Relaxed surfaces of Be4F8BCl3 (Amm2)

Miller indices refer to the conventional cell with roughly a = 11.2 Å, b = 5.1 Å, c = 8.9 Å. A slab's termination, or an adsorbate's site, needn't be the most stable one. Unless it was free, the lattice is the bulk crystal's, which may come from another functional.

A (100) slab (1 B, 4 Be, 3 Cl and 8 F atoms), relaxed in r2SCAN with the first 6 atoms held:
16
Lattice="5.0826 0 0 2.5413 4.4219 0 0 0 23.0803" pbc="T T F"
Be 2.541 1.515 10.37
Be 5.083 2.993 10.371
F 2.541 0.044 10.859
F 3.81 2.258 10.863
F 6.356 2.258 10.863
Cl 2.541 4.295 13.277
F 2.541 0.042 6.772
F 3.812 2.253 6.77
F 6.353 2.253 6.77
Be 2.541 1.514 7.262
Be 5.083 2.992 7.262
F 2.541 1.513 8.816
F 5.083 2.992 8.817
B 5.083 0.741 14.783
Cl 5.083 2.472 14.757
Cl 2.541 4.335 16.313
